Relaxed structures from a DFT study of these cases:
- Sn in place of one Ir atom 0.3 Å below the Al/Ir-terminated IrAl(110) surface
- Sn in place of one Ir atom 2.3 Å below the Al/Ir-terminated IrAl(110) surface
- Sn in place of one Ir atom 4.4 Å below the Al/Ir-terminated IrAl(110) surface

They can include metastable forms, forms that only their symmetry keeps from distorting, and reference structures, such as a clean host or a free molecule. Many lattices were held, and may come from another functional. Learned potentials proposed many of the starting structures, and made any amorphous part.

A slab (24 Al, 23 Ir and 1 Sn atoms), relaxed in rev-vdW-DF2 with the first 16 atoms held:
48
Lattice="7.3646 0 0 -2.4549 6.9434 0 0 0 24.1" pbc="T T F"
Al 3.682 0 5.5
Ir 6.137 0.868 5.5
Al 1.227 1.736 5.5
Ir 3.682 2.604 5.5
Al -1.227 3.472 5.5
Ir 1.227 4.34 5.5
Al 3.682 5.207 5.5
Ir -1.227 6.075 5.5
Al 0 0 7.626
Ir 2.455 0.868 7.626
Al 4.91 1.736 7.626
Ir 0 2.604 7.626
Al 2.455 3.472 7.626
Ir 4.91 4.34 7.626
Al 0 5.207 7.626
Ir 2.455 6.075 7.626
Al 3.678 0.003 9.735
Al 1.232 1.733 9.735
Al -1.221 3.467 9.727
Al 3.676 5.212 9.727
Ir 6.137 0.868 9.764
Ir 3.687 2.61 9.76
Ir 1.227 4.339 9.764
Ir -1.232 6.069 9.76
Ir 4.911 4.34 11.845
Al 0.012 0.002 11.902
Ir 2.456 0.869 11.864
Al 4.9 1.735 11.902
Ir 0.009 2.599 11.867
Al 2.458 3.461 11.902
Al -0.001 5.219 11.903
Ir 2.448 6.082 11.867
Al 6.102 3.498 13.945
Al 3.72 5.182 13.944
Ir 6.138 0.869 13.989
Ir 3.688 2.61 14.01
Ir 1.229 4.34 13.989
Ir -1.23 6.07 14.011
Al 1.182 1.769 14.066
Al 1.276 6.911 14.067
Ir 2.456 0.869 16.001
Ir -0.347 2.851 16.072
Ir 2.806 5.829 16.072
Al 0.047 0.321 16.286
Al 4.866 1.414 16.285
Al 2.168 3.322 16.286
Al 0.289 5.358 16.285
Sn 4.91 4.338 16.814

A slab (24 Al, 23 Ir and 1 Sn atoms), relaxed in rev-vdW-DF2 with the first 16 atoms held:
48
Lattice="7.3646 0 0 -2.4549 6.9434 0 0 0 24.1" pbc="T T F"
Al 3.682 0 5.5
Ir 6.137 0.868 5.5
Al 1.227 1.736 5.5
Ir 3.682 2.604 5.5
Al -1.227 3.472 5.5
Ir 1.227 4.34 5.5
Al 3.682 5.207 5.5
Ir -1.227 6.075 5.5
Al 0 0 7.626
Ir 2.455 0.868 7.626
Al 4.91 1.736 7.626
Ir 0 2.604 7.626
Al 2.455 3.472 7.626
Ir 4.91 4.34 7.626
Al 0 5.207 7.626
Ir 2.455 6.075 7.626
Al 1.228 1.727 9.744
Al -1.229 3.48 9.744
Al 3.69 5.21 9.744
Ir -1.228 6.075 9.749
Al 1.219 6.941 9.744
Ir 6.142 0.865 9.757
Ir 3.682 2.604 9.764
Ir 1.223 4.343 9.757
Al 4.911 1.734 11.845
Al 2.452 3.472 11.845
Al 7.361 0.001 11.901
Ir 2.461 0.878 11.91
Ir -0.001 2.604 11.878
Ir 4.901 4.329 11.91
Al 0.001 5.205 11.901
Ir 2.455 6.075 11.879
Ir 6.035 0.938 13.955
Ir 1.326 4.268 13.955
Ir -1.229 6.074 13.985
Al 1.087 1.664 14.082
Al -1.089 3.541 14.083
Al 3.701 5.362 14.084
Al 1.205 6.788 14.082
Sn 3.681 2.603 14.313
Ir 2.471 0.892 16.089
Ir -0.001 2.602 16.114
Ir 4.89 4.312 16.091
Ir 2.452 6.075 16.115
Al 7.36 0 16.322
Al 0 5.205 16.322
Al 5.023 1.655 16.723
Al 2.339 3.553 16.723

A slab (24 Al, 23 Ir and 1 Sn atoms), relaxed in rev-vdW-DF2 with the first 16 atoms held:
48
Lattice="7.3646 0 0 -2.4549 6.9434 0 0 0 24.1" pbc="T T F"
Al 3.682 0 5.5
Ir 6.137 0.868 5.5
Al 1.227 1.736 5.5
Ir 3.682 2.604 5.5
Al -1.227 3.472 5.5
Ir 1.227 4.34 5.5
Al 3.682 5.207 5.5
Ir -1.227 6.075 5.5
Al 0 0 7.626
Ir 2.455 0.868 7.626
Al 4.91 1.736 7.626
Ir 0 2.604 7.626
Al 2.455 3.472 7.626
Ir 4.91 4.34 7.626
Al 0 5.207 7.626
Ir 2.455 6.075 7.626
Al 1.2 1.756 9.67
Al 1.255 6.924 9.67
Ir 6.138 0.868 9.782
Ir 3.678 2.598 9.801
Al 6.133 3.475 9.751
Ir 1.228 4.34 9.782
Al 3.687 5.204 9.751
Ir -1.223 6.082 9.801
Al 5.044 1.813 11.937
Ir 0.101 2.532 11.896
Al 2.483 3.624 11.937
Ir 4.91 4.339 11.908
Al -0.028 5.055 11.937
Ir 2.354 6.147 11.896
Al 4.775 6.866 11.937
Sn 2.455 0.867 12.013
Ir 6.137 0.867 14.014
Ir 3.668 2.582 13.976
Ir 1.227 4.339 14.014
Ir -1.213 6.095 13.976
Al 6.127 3.478 14.147
Al 3.692 5.2 14.147
Al 1.161 1.781 14.29
Al 1.293 6.896 14.29
Ir 4.909 4.338 16.143
Ir 2.454 0.867 16.176
Ir -0.055 2.641 16.19
Ir 2.509 6.036 16.19
Al 0.011 0.009 16.427
Al 4.898 1.724 16.427
Al 2.448 3.456 16.427
Al 0.006 5.221 16.427
